Relaxed structures from a DFT study of these cases:
- the reaction Ru(chd)(CO)3 → Ru(chd)(CO)2* + CO (Ru(chd)(CO)3 = tricarbonyl(1,3-cyclohexadiene)ruthenium) at a full inhibitor layer of (dimethylamino)trimethylsilane (bound by SiMe3(NMe2) + H* → SiC3H9* + C2H7N; 2.8 per nm²), less one molecule per cell, on amorphous SiO2 with 4.1 OH per nm²
- tricarbonyl(1,3-cyclohexadiene)ruthenium adsorbed on a full inhibitor layer of (dimethylamino)trimethylsilane (bound by SiMe3(NMe2) + H* → SiC3H9* + C2H7N; 2.8 per nm²), less one molecule per cell, on amorphous SiO2 with 4.1 OH per nm²
- the reaction O-H* + Ru(chd)(CO)3 → O-Ru(CO)3(chd·H)* (Ru(chd)(CO)3 = tricarbonyl(1,3-cyclohexadiene)ruthenium) at a full inhibitor layer of (dimethylamino)trimethylsilane (bound by SiMe3(NMe2) + H* → SiC3H9* + C2H7N; 2.8 per nm²), less one molecule per cell, on amorphous SiO2 with 4.1 OH per nm²
- the reaction Ru(chd)(CO)3 → Ru(chd)(CO)2* + CO (Ru(chd)(CO)3 = tricarbonyl(1,3-cyclohexadiene)ruthenium) at a full inhibitor layer of (dimethylamino)trimethylsilane (bound by SiMe3(NMe2) + H* → SiC3H9* + C2H7N; 2.8 per nm²) on amorphous SiO2 with 4.1 OH per nm²
- tricarbonyl(1,3-cyclohexadiene)ruthenium adsorbed on a full inhibitor layer of (dimethylamino)trimethylsilane (bound by SiMe3(NMe2) + H* → SiC3H9* + C2H7N; 2.8 per nm²) on amorphous SiO2 with 4.1 OH per nm²
- the reaction O-H* + Ru(chd)(CO)3 → O-Ru(CO)3(chd·H)* (Ru(chd)(CO)3 = tricarbonyl(1,3-cyclohexadiene)ruthenium) at a full inhibitor layer of (dimethylamino)trimethylsilane (bound by SiMe3(NMe2) + H* → SiC3H9* + C2H7N; 2.8 per nm²) on amorphous SiO2 with 4.1 OH per nm²

They can include metastable forms and reference structures, such as a clean host or a free molecule. Learned potentials proposed many of the starting structures, and made any amorphous part.

A slab (C21H52O63RuSi33), relaxed in r2SCAN+rVV10 with the first 34 atoms held:
170
Lattice="12.0481 0 0 -0.1842 12.0409 0 0 0 30" pbc="T T F"
H 6.495 8.504 6
H 1.397 2.37 6.221
H 5.891 4.253 6.189
H 11.44 11.547 6.236
O 0.269 11.591 6.618
O 0.771 2.226 6.933
O 8.161 3.645 7.092
H 10.633 4.226 7.212
Si 6.606 3.958 7.436
Si 6.571 8.685 7.449
Si 0.771 0.764 7.654
O 7.192 10.182 7.744
H 2.94 4.14 7.884
Si 9.444 3.98 8.027
O 5.941 2.668 8.148
O 7.549 7.546 8.092
O 5.076 8.57 8.086
O 2.237 0.405 8.21
O 6.488 5.182 8.481
O 9.145 0.083 8.704
O 11.695 0.874 8.784
O 9.067 5.368 8.81
O 3.884 10.753 8.875
O 9.703 2.679 8.951
Si 7.654 6.183 8.968
Si 7.948 10.878 9.001
Si 3.326 0.06 9.346
Si 10.2 1.178 9.301
Si 4.285 9.267 9.312
O 8.806 9.659 9.647
O 2.968 8.441 9.835
O 6.863 11.426 10.101
O 5.329 9.28 10.562
O 2.308 11.819 10.685
Si 3.011 4.299 9.328
O 3.025 5.895 9.456
O 4.471 1.162 9.662
Si 5.357 2.517 9.657
O 4.374 3.742 9.991
O 1.796 3.6 10.145
O 7.298 6.451 10.517
Si 2.852 7.018 10.573
O 6.549 2.639 10.754
O 10.34 1.099 10.91
Si 9.211 9.492 11.216
O 1.408 6.763 11.272
O 10.682 10.044 11.525
O 11.749 3.26 11.574
O 4.139 7.032 11.578
Si 1.318 3.313 11.669
O 9.02 7.971 11.697
Si 7.109 11.483 11.719
O 9.051 3.183 11.752
Si 10.457 2.365 11.932
Si 7.686 7.084 11.938
Si 4.979 8.396 11.912
Si 7.605 2.469 11.964
Si 2.002 0.287 12.131
O 7.898 0.884 12.078
O 8.192 10.37 12.096
O 1.986 1.921 12.205
O 0.317 11.835 12.399
O 6.422 7.969 12.517
O 1.747 4.567 12.637
Si 1.193 6.104 12.75
O 5.9 11.233 12.771
O 4.013 9.246 12.88
Si 11.377 10.65 12.856
O 8.006 5.977 13.054
O 2.76 11.608 13.237
O 10.687 1.87 13.444
O 7.065 2.896 13.431
O 11.751 6.054 13.388
O 0.173 9.392 13.431
O 1.946 7.213 13.682
Si 3.363 10.277 13.945
O 10.316 11.333 13.899
Si 1.138 8.47 14.363
Si 5.909 11.353 14.414
Si 10.19 0.784 14.536
H 4.13 3.242 14.601
H 4.952 4.808 14.597
Si 8.34 6.234 14.632
H 1.487 1.389 14.684
O 9.75 7.034 14.744
H 6.718 7.763 14.713
O 6.062 0.878 14.789
Si 7.233 1.985 14.778
O 8.644 1.19 14.853
Si 11.263 6.5 14.897
O 2.286 9.488 14.859
O 4.513 10.751 14.957
O 7.108 10.572 15.134
C 4.426 4.086 15.229
O 7.141 7.115 15.287
O 0.145 7.754 15.422
O 8.587 4.891 15.456
H 3.512 4.57 15.587
H 7.896 4.254 15.71
C 1.649 1.532 15.753
O 10.959 0.907 15.937
H 1.599 2.61 15.933
O 11.416 5.286 15.93
H 2.66 1.193 15.983
O 6.94 2.95 16.048
H 0.04 10.301 16.028
H 9.332 8.792 16.238
H 9.9 10.45 16.394
Si 0.346 0.641 16.736
Si 5.482 3.556 16.662
C 9.216 9.711 16.809
Si 7.497 10.371 16.756
O 3.163 7.396 16.882
C 0.436 10.848 16.881
H 1.496 10.61 16.973
H 6.237 8.25 17.123
H 4.547 1.309 17.153
H 10.194 2.799 17.205
H 6.401 5.811 17.178
H 8.396 0.654 17.365
H 5.233 9.678 17.41
C 6.232 9.257 17.54
H 6.655 0.443 17.599
Si 11.09 5.106 17.555
C 4.671 2.246 17.698
C 5.932 5.001 17.739
C 7.44 11.991 17.68
H 8.956 3.922 17.754
H 9.235 6.735 17.75
H 9.519 9.519 17.841
H -0.077 10.463 17.766
C 9.999 3.634 17.878
H 1.352 4.223 17.877
C 3.076 7.865 17.924
H 3.676 2.576 18.011
H 10.796 7.538 17.968
H 5.011 5.394 18.179
C 10.231 6.63 18.188
H 1.227 5.923 18.325
C 0.716 4.96 18.374
C 0.247 1.275 18.481
H 5.249 2.036 18.6
H 0.23 2.358 18.566
H 6.595 4.704 18.556
H 6.421 9.185 18.615
H 7.603 11.775 18.741
H 10.132 3.279 18.903
O 3.325 11.457 18.934
H 1.128 0.907 19.016
H 11.411 0.877 18.986
C 3.18 10.353 19.209
H 10.113 6.573 19.274
H 0.633 4.681 19.428
Ru 2.965 8.526 19.722
H 5.407 6.981 19.839
H 3.271 5.661 19.98
C 1.077 8.54 19.976
O -0.039 8.551 20.24
C 4.596 7.273 20.496
C 3.373 6.533 20.619
H 5.435 9.21 21.055
C 4.611 8.516 21.171
H 1.667 6.088 21.823
C 3.405 8.838 21.877
C 2.696 6.425 21.968
H 3.333 9.848 22.267
H 3.194 5.648 22.56
C 2.726 7.771 22.71
H 1.714 8.097 22.957
H 3.258 7.671 23.664

A slab (C21H52O63RuSi33), relaxed in r2SCAN+rVV10 with the first 34 atoms held:
170
Lattice="12.0481 0 0 -0.1842 12.0409 0 0 0 30" pbc="T T F"
H 6.495 8.504 6
H 1.397 2.37 6.221
H 5.891 4.253 6.189
H 11.44 11.547 6.236
O 0.269 11.591 6.618
O 0.771 2.226 6.933
O 8.161 3.645 7.092
H 10.633 4.226 7.212
Si 6.606 3.958 7.436
Si 6.571 8.685 7.449
Si 0.771 0.764 7.654
O 7.192 10.182 7.744
H 2.94 4.14 7.884
Si 9.444 3.98 8.027
O 5.941 2.668 8.148
O 7.549 7.546 8.092
O 5.076 8.57 8.086
O 2.237 0.405 8.21
O 6.488 5.182 8.481
O 9.145 0.083 8.704
O 11.695 0.874 8.784
O 9.067 5.368 8.81
O 3.884 10.753 8.875
O 9.703 2.679 8.951
Si 7.654 6.183 8.968
Si 7.948 10.878 9.001
Si 3.326 0.06 9.346
Si 10.2 1.178 9.301
Si 4.285 9.267 9.312
O 8.806 9.659 9.647
O 2.968 8.441 9.835
O 6.863 11.426 10.101
O 5.329 9.28 10.562
O 2.308 11.819 10.685
Si 3.007 4.298 9.329
O 3.017 5.895 9.453
O 4.471 1.163 9.663
Si 5.356 2.518 9.658
O 4.373 3.744 9.989
O 1.795 3.601 10.152
O 7.301 6.457 10.515
Si 2.853 7.018 10.571
O 6.544 2.644 10.759
O 10.334 1.099 10.909
Si 9.213 9.491 11.214
O 1.413 6.771 11.278
O 10.684 10.049 11.509
O 11.747 3.256 11.578
O 4.146 7.026 11.571
Si 1.315 3.314 11.677
O 9.022 7.972 11.705
Si 7.11 11.481 11.717
O 9.044 3.18 11.768
Si 10.452 2.362 11.935
Si 7.691 7.079 11.942
Si 4.982 8.39 11.91
Si 7.596 2.468 11.975
Si 2.004 0.294 12.13
O 7.892 0.883 12.076
O 8.198 10.373 12.096
O 1.993 1.926 12.216
O 0.315 11.852 12.389
O 6.422 7.958 12.523
O 1.734 4.571 12.645
Si 1.187 6.11 12.752
Si 11.387 10.654 12.835
O 5.903 11.22 12.769
O 4.005 9.231 12.877
O 8.012 5.956 13.04
O 2.763 11.599 13.227
O 10.689 1.856 13.442
O 7.046 2.88 13.444
O 11.735 6.081 13.368
O 0.206 9.402 13.384
O 1.942 7.208 13.698
Si 3.365 10.268 13.94
O 10.329 11.315 13.899
Si 1.137 8.482 14.35
Si 5.921 11.328 14.411
Si 10.186 0.767 14.525
Si 8.339 6.146 14.63
H 6.638 7.573 14.736
O 6.065 0.849 14.803
O 8.636 1.158 14.825
Si 7.232 1.961 14.784
H 4.096 3.012 14.8
H 4.8 4.635 14.774
O 9.726 6.983 14.766
Si 11.261 6.514 14.886
O 2.28 9.498 14.866
O 4.521 10.731 14.948
H 1.963 0.642 15.079
O 7.124 10.539 15.123
O 7.1 6.953 15.312
C 4.354 3.874 15.421
O 8.638 4.777 15.394
O 0.105 7.801 15.391
H 1.465 2.251 15.584
H 7.946 4.185 15.74
H 3.423 4.285 15.819
O 10.935 0.908 15.934
C 1.689 1.245 15.947
O 11.519 5.319 15.917
H 11.887 10.253 15.923
O 6.965 2.896 16.082
H 9.704 9.445 16.167
H 2.571 1.301 16.587
Si 0.227 0.495 16.816
Si 5.52 3.419 16.795
H 8.689 8.169 16.83
Si 7.442 10.284 16.753
C 8.947 9.223 16.919
C 0.153 10.683 16.873
H 5.757 8.488 17.055
H 1.168 10.336 17.075
O 2.964 7.42 17.169
H 8.855 0.341 17.342
H 4.72 1.121 17.313
H 6.322 5.725 17.251
H 10.13 3.076 17.435
H 1.409 3.488 17.379
H 7.115 0.577 17.494
C 5.968 9.453 17.52
H 5.068 10.067 17.453
Si 11.572 5.099 17.562
H 11.532 10.272 17.63
C 7.738 11.899 17.638
H 1.978 5.125 17.689
C 5.954 4.887 17.846
C 4.863 2.048 17.872
C 1.207 4.396 17.947
H 9.228 4.505 17.931
H 9.389 9.384 17.906
C 10.174 3.975 18.054
H 0.075 7.463 18.102
H 10.388 7.169 18.241
H 3.898 2.345 18.294
C 2.969 7.641 18.294
H 5.06 5.227 18.379
C 11.375 6.739 18.429
C 0.02 1.078 18.57
H 6.706 4.632 18.597
H 6.177 9.275 18.577
H 5.54 1.846 18.706
H 0.009 2.157 18.691
H 3.142 10.584 18.664
H 7.795 11.688 18.711
H 11.14 0.68 18.99
H 1.31 4.16 19.008
H 10.259 3.67 19.1
H 0.848 0.68 19.167
H 0.846 9.824 19.345
H 11.48 6.604 19.51
C 2.996 10.28 19.697
C 1.676 9.831 20.04
Ru 3.031 8.106 20.149
C 4.896 7.844 20.44
H 4.85 11.084 20.389
H 3.644 0.046 20.746
O 6.007 7.718 20.692
C 3.808 11.047 20.717
C 2.443 6.398 20.78
O 2.082 5.395 21.203
C 1.563 9.246 21.322
H 0.645 8.766 21.641
C 2.776 9.195 22.078
C 3.694 10.4 22.106
H 4.677 10.093 22.47
H 3.309 11.122 22.836
H 2.75 8.609 22.991

A slab (C21H52O63RuSi33), relaxed in r2SCAN+rVV10 with the first 34 atoms held:
170
Lattice="12.0481 0 0 -0.1842 12.0409 0 0 0 30" pbc="T T F"
H 6.495 8.504 6
H 1.397 2.37 6.221
H 5.891 4.253 6.189
H 11.44 11.547 6.236
O 0.269 11.591 6.618
O 0.771 2.226 6.933
O 8.161 3.645 7.092
H 10.633 4.226 7.212
Si 6.606 3.958 7.436
Si 6.571 8.685 7.449
Si 0.771 0.764 7.654
O 7.192 10.182 7.744
H 2.94 4.14 7.884
Si 9.444 3.98 8.027
O 5.941 2.668 8.148
O 7.549 7.546 8.092
O 5.076 8.57 8.086
O 2.237 0.405 8.21
O 6.488 5.182 8.481
O 9.145 0.083 8.704
O 11.695 0.874 8.784
O 9.067 5.368 8.81
O 3.884 10.753 8.875
O 9.703 2.679 8.951
Si 7.654 6.183 8.968
Si 7.948 10.878 9.001
Si 3.326 0.06 9.346
Si 10.2 1.178 9.301
Si 4.285 9.267 9.312
O 8.806 9.659 9.647
O 2.968 8.441 9.835
O 6.863 11.426 10.101
O 5.329 9.28 10.562
O 2.308 11.819 10.685
Si 3.009 4.297 9.329
O 3.027 5.894 9.452
O 4.472 1.161 9.663
Si 5.358 2.516 9.657
O 4.373 3.74 9.991
O 1.795 3.603 10.152
O 7.298 6.456 10.515
Si 2.857 7.017 10.569
O 6.55 2.642 10.755
O 10.338 1.098 10.91
Si 9.213 9.491 11.213
O 1.414 6.767 11.27
O 10.684 10.048 11.507
O 11.75 3.252 11.585
O 4.145 7.028 11.573
Si 1.318 3.314 11.677
O 9.022 7.971 11.701
Si 7.109 11.479 11.719
O 9.051 3.176 11.77
Si 10.457 2.356 11.942
Si 7.689 7.081 11.94
Si 4.981 8.394 11.911
Si 7.601 2.466 11.97
Si 2.004 0.293 12.131
O 7.895 0.881 12.076
O 8.196 10.369 12.096
O 1.994 1.925 12.214
O 0.317 11.845 12.394
O 6.423 7.964 12.521
O 1.741 4.571 12.643
Si 1.191 6.109 12.746
Si 11.384 10.649 12.837
O 5.904 11.223 12.774
O 4.007 9.238 12.877
O 8.007 5.962 13.043
O 2.766 11.608 13.23
O 7.049 2.881 13.437
O 11.739 6.079 13.357
O 0.194 9.393 13.391
O 10.691 1.849 13.45
O 1.946 7.21 13.689
Si 3.362 10.273 13.941
O 10.32 11.31 13.893
Si 1.136 8.478 14.349
Si 5.914 11.334 14.417
Si 10.184 0.758 14.532
H 4.811 4.63 14.64
Si 8.336 6.183 14.628
H 4.09 3.017 14.72
H 6.682 7.666 14.705
O 6.063 0.857 14.801
O 8.636 1.166 14.833
Si 7.231 1.967 14.78
O 9.737 6.996 14.755
Si 11.265 6.507 14.876
O 2.275 9.501 14.857
O 4.515 10.735 14.954
H 1.92 0.789 15.051
O 7.112 10.546 15.136
C 4.353 3.898 15.311
O 7.12 7.039 15.291
O 8.606 4.829 15.425
O 0.116 7.783 15.393
H 1.388 2.363 15.632
H 7.915 4.211 15.724
H 3.422 4.332 15.687
O 10.927 0.866 15.946
C 1.652 1.35 15.948
O 11.501 5.292 15.892
O 6.953 2.923 16.061
H -0.058 10.221 16.05
H 9.794 9.8 16.166
H 2.548 1.404 16.568
H 8.933 8.338 16.616
Si 5.494 3.48 16.717
Si 0.241 0.528 16.835
Si 7.461 10.303 16.761
C 9.061 9.389 16.862
H 5.903 8.386 17.044
C 0.284 10.728 16.951
H 6.292 5.807 17.124
O 2.789 7.586 17.102
H 1.335 10.474 17.099
H 8.687 0.455 17.349
H 4.665 1.215 17.31
H 10.154 2.964 17.347
H 6.933 0.526 17.542
H 1.444 3.608 17.53
Si 11.468 5.077 17.539
C 6.058 9.35 17.531
H 5.124 9.913 17.481
C 5.894 4.988 17.726
C 7.624 11.929 17.661
C 4.816 2.161 17.832
H 9.163 4.336 17.832
H 1.852 5.306 17.778
H 11.76 10.315 17.784
H 9.475 9.462 17.871
C 10.132 3.857 17.974
C 1.134 4.524 18.036
H 11.773 7.488 18.072
C 2.782 8.05 18.149
H 3.85 2.473 18.241
H 4.964 5.337 18.188
H 10.073 7.025 18.159
C 11.09 6.693 18.379
H 6.601 4.76 18.528
C 0.015 1.128 18.581
H 6.279 9.161 18.586
H 5.483 1.977 18.677
H 0.009 2.207 18.697
H 7.727 11.716 18.73
H 11.131 0.733 18.995
H 10.207 3.545 19.019
H 1.193 4.35 19.114
O 3.186 11.621 19.126
H 0.838 0.728 19.181
C 3.06 10.519 19.422
H 11.169 6.579 19.464
H 5.212 7.054 19.827
Ru 2.835 8.7 19.952
H 3.051 5.816 20.143
C 0.979 8.839 20.371
C 4.475 7.369 20.556
O -0.107 8.955 20.719
C 3.239 6.675 20.781
H 5.44 9.259 21.067
C 4.602 8.597 21.246
H 1.642 6.261 22.139
C 3.478 8.955 22.061
C 2.689 6.569 22.187
H 3.483 9.961 22.471
H 3.22 5.771 22.721
C 2.828 7.903 22.936
H 1.852 8.264 23.266
H 3.431 7.773 23.843

A slab (C12H44O60Si33), relaxed in r2SCAN+rVV10 with the first 34 atoms held:
149
Lattice="12.0481 0 0 -0.1842 12.0409 0 0 0 27.5" pbc="T T F"
H 6.495 8.504 6
H 1.397 2.37 6.221
H 5.891 4.253 6.189
H 11.44 11.547 6.235
O 0.269 11.591 6.618
O 0.771 2.226 6.933
O 8.161 3.645 7.092
H 10.633 4.226 7.212
Si 6.606 3.958 7.436
Si 6.571 8.685 7.449
Si 0.771 0.764 7.654
O 7.192 10.182 7.743
H 2.94 4.14 7.884
Si 9.444 3.98 8.027
O 5.941 2.668 8.148
O 7.549 7.546 8.092
O 5.076 8.57 8.086
O 2.237 0.405 8.21
O 6.488 5.182 8.481
O 9.145 0.083 8.704
O 11.695 0.874 8.784
O 9.067 5.368 8.81
O 3.884 10.753 8.875
O 9.703 2.679 8.951
Si 7.654 6.183 8.968
Si 7.948 10.878 9
Si 3.326 0.06 9.347
Si 10.2 1.178 9.301
Si 4.285 9.267 9.312
O 8.806 9.659 9.647
O 2.968 8.441 9.835
O 6.863 11.426 10.101
O 5.329 9.28 10.562
O 2.308 11.819 10.685
Si 3.011 4.299 9.327
O 3.031 5.895 9.452
O 4.472 1.16 9.663
Si 5.358 2.516 9.659
O 4.372 3.74 9.992
O 1.793 3.608 10.146
O 7.296 6.455 10.515
Si 2.856 7.017 10.569
O 6.544 2.64 10.764
O 10.333 1.097 10.91
Si 9.206 9.49 11.216
O 1.411 6.766 11.265
O 10.675 10.048 11.518
O 11.747 3.252 11.577
O 4.141 7.032 11.578
Si 1.314 3.314 11.67
O 9.018 7.969 11.703
Si 7.105 11.48 11.719
O 9.047 3.179 11.763
Si 10.453 2.358 11.936
Si 7.685 7.079 11.941
Si 4.98 8.395 11.913
Si 7.601 2.466 11.975
Si 1.995 0.292 12.126
O 7.894 0.88 12.081
O 8.187 10.368 12.099
O 1.994 1.926 12.204
O 0.3 11.862 12.374
O 6.421 7.962 12.522
O 1.732 4.569 12.641
Si 1.184 6.108 12.739
Si 11.383 10.661 12.837
O 5.894 11.229 12.77
O 4.011 9.241 12.884
O 8.002 5.957 13.043
O 2.735 11.593 13.232
O 10.684 1.86 13.448
O 7.068 2.883 13.449
O 11.731 6.083 13.351
O 0.216 9.415 13.381
O 1.939 7.205 13.686
Si 3.353 10.273 13.943
O 10.336 11.321 13.909
Si 1.136 8.481 14.339
Si 5.901 11.342 14.413
Si 10.198 0.772 14.543
Si 8.336 6.174 14.627
H 1.431 1.367 14.67
H 4.163 3.327 14.699
H 5.034 4.866 14.73
O 9.726 7.01 14.744
H 6.685 7.659 14.745
O 6.067 0.864 14.797
Si 7.244 1.963 14.79
O 8.647 1.156 14.853
Si 11.254 6.52 14.866
O 2.289 9.475 14.87
O 4.494 10.763 14.953
O 7.08 10.534 15.137
C 4.491 4.144 15.347
O 7.116 7.006 15.308
O 8.632 4.82 15.416
O 0.109 7.796 15.381
C 1.692 1.391 15.729
H 7.95 4.197 15.726
H 3.595 4.643 15.728
H 2.661 0.902 15.843
O 10.966 0.909 15.944
O 11.481 5.319 15.896
H 1.813 2.445 15.99
O 6.975 2.908 16.079
H -0.001 10.246 16.052
H 9.806 10.195 16.341
H 9.138 8.572 16.38
Si 0.345 0.592 16.738
Si 5.549 3.53 16.748
Si 7.411 10.299 16.77
C 9.093 9.55 16.854
C 0.35 10.794 16.925
H 4.517 1.303 17.124
H 6.041 8.244 17.07
H 1.39 10.517 17.105
H 10.312 2.935 17.348
H 6.606 5.695 17.344
H 8.442 0.53 17.378
H 5.095 9.704 17.402
H 1.574 4.01 17.545
C 6.076 9.237 17.518
H 6.687 0.441 17.565
Si 11.415 5.163 17.551
C 4.688 2.2 17.722
C 7.432 11.925 17.683
H 11.803 10.446 17.772
H 9.198 4.2 17.855
C 6.088 4.897 17.88
H 1.729 5.733 17.886
H 9.419 9.448 17.892
C 10.211 3.815 17.985
H 11.422 7.61 18.017
H 3.714 2.569 18.056
C 1.126 4.843 18.09
H 9.782 6.952 18.056
C 10.822 6.751 18.323
H 5.216 5.342 18.368
C 0.283 1.264 18.471
H 0.345 2.347 18.538
H 5.259 1.921 18.61
H 6.264 9.115 18.588
H 6.748 4.516 18.664
H 7.548 11.715 18.751
H 1.13 0.844 19.023
H 11.418 0.941 18.977
H 10.323 3.501 19.026
H 1.199 4.627 19.158
H 10.87 6.674 19.413

A slab (C12H44O60Si33), relaxed in r2SCAN+rVV10 with the first 34 atoms held:
149
Lattice="12.0481 0 0 -0.1842 12.0409 0 0 0 27.5" pbc="T T F"
H 6.495 8.504 6
H 1.397 2.37 6.221
H 5.891 4.253 6.189
H 11.44 11.547 6.235
O 0.269 11.591 6.618
O 0.771 2.226 6.933
O 8.161 3.645 7.092
H 10.633 4.226 7.212
Si 6.606 3.958 7.436
Si 6.571 8.685 7.449
Si 0.771 0.764 7.654
O 7.192 10.182 7.743
H 2.94 4.14 7.884
Si 9.444 3.98 8.027
O 5.941 2.668 8.148
O 7.549 7.546 8.092
O 5.076 8.57 8.086
O 2.237 0.405 8.21
O 6.488 5.182 8.481
O 9.145 0.083 8.704
O 11.695 0.874 8.784
O 9.067 5.368 8.81
O 3.884 10.753 8.875
O 9.703 2.679 8.951
Si 7.654 6.183 8.968
Si 7.948 10.878 9
Si 3.326 0.06 9.347
Si 10.2 1.178 9.301
Si 4.285 9.267 9.312
O 8.806 9.659 9.647
O 2.968 8.441 9.835
O 6.863 11.426 10.101
O 5.329 9.28 10.562
O 2.308 11.819 10.685
Si 3.011 4.3 9.33
O 3.005 5.894 9.472
O 4.47 1.165 9.664
Si 5.358 2.519 9.656
O 4.379 3.748 9.99
O 1.803 3.588 10.145
O 7.307 6.472 10.511
Si 2.842 7.025 10.585
O 6.562 2.647 10.743
O 10.331 1.088 10.907
Si 9.202 9.499 11.222
O 1.397 6.771 11.293
O 10.672 10.056 11.531
O 11.756 3.245 11.564
O 4.129 7.036 11.587
Si 1.327 3.306 11.67
O 9.026 7.98 11.718
Si 7.101 11.492 11.715
O 9.06 3.179 11.816
Si 10.473 2.34 11.926
Si 7.686 7.096 11.945
Si 4.986 8.395 11.916
Si 7.589 2.462 11.975
Si 2.001 0.287 12.134
O 7.914 0.888 12.061
O 8.175 10.372 12.097
O 2.005 1.923 12.217
O 0.296 11.878 12.367
O 6.42 7.954 12.517
O 1.739 4.564 12.638
O 5.874 11.287 12.749
Si 1.183 6.098 12.767
Si 11.379 10.682 12.845
O 4.018 9.261 12.866
O 8.026 5.935 12.992
O 2.72 11.591 13.262
O 10.7 1.875 13.444
O 7.012 2.895 13.424
O 11.749 6.031 13.437
O 0.234 9.453 13.398
H 9.38 3.865 13.74
O 1.924 7.203 13.709
O 10.321 11.354 13.897
Si 3.38 10.271 13.953
Si 1.139 8.498 14.35
Si 5.919 11.386 14.396
Si 10.166 0.798 14.535
Si 8.572 5.743 14.505
O 9.216 4.257 14.606
O 6.063 0.901 14.805
O 8.621 1.203 14.815
Si 7.223 2.03 14.811
H 1.595 1.948 14.918
H 4.131 3.559 14.903
O 9.725 6.828 14.879
O 2.336 9.439 14.873
O 4.532 10.767 14.949
Si 11.308 6.493 14.96
O 7.152 10.595 15.036
H 4.827 5.152 15.121
O 0.084 7.846 15.389
H 6.6 5.496 15.475
H 0.995 11.181 15.525
O 7.406 6.006 15.591
C 4.44 4.283 15.662
H 0.786 3.252 15.784
O 10.9 0.948 15.945
C 1.32 2.309 15.914
H 9.582 8.932 15.992
O 6.948 2.958 16.091
O 11.637 5.373 16.057
H 3.532 4.624 16.169
H 2.25 2.509 16.446
H 9.975 10.605 16.393
H 6.566 7.954 16.535
Si 7.555 10.215 16.615
C 0.908 11.403 16.587
C 9.346 9.758 16.662
Si 0.29 1.014 16.763
Si 5.583 3.466 16.904
H 4.396 1.271 16.974
H 0.327 10.599 17.045
H 1.919 11.373 17
H 5.399 9.14 17.145
H 10.044 3.047 17.2
C 6.447 8.831 17.173
H 8.1 0.506 17.425
H 8.941 4.396 17.365
H 6.236 12.038 17.644
C 4.673 2.045 17.692
Si 11.229 5.199 17.665
H 9.617 9.458 17.678
C 7.273 11.707 17.696
C 9.853 3.955 17.773
H 6.635 5.512 17.878
H 9.66 7.101 17.852
H 3.758 2.423 18.16
H 1.223 3.849 18.156
H 11.314 7.635 18.174
H 6.684 8.533 18.198
C 6.118 4.628 18.252
C 10.602 6.822 18.33
H 5.272 1.589 18.482
H 1.464 5.569 18.474
C 11.986 1.3 18.567
C 0.751 4.744 18.56
H 7.483 11.449 18.739
H 11.53 2.258 18.802
H 9.647 3.674 18.81
H 5.243 4.959 18.818
H 11.318 0.511 18.922
H 6.786 4.113 18.946
H 0.869 1.22 19.137
H 10.415 6.737 19.404
H 0.566 4.575 19.623
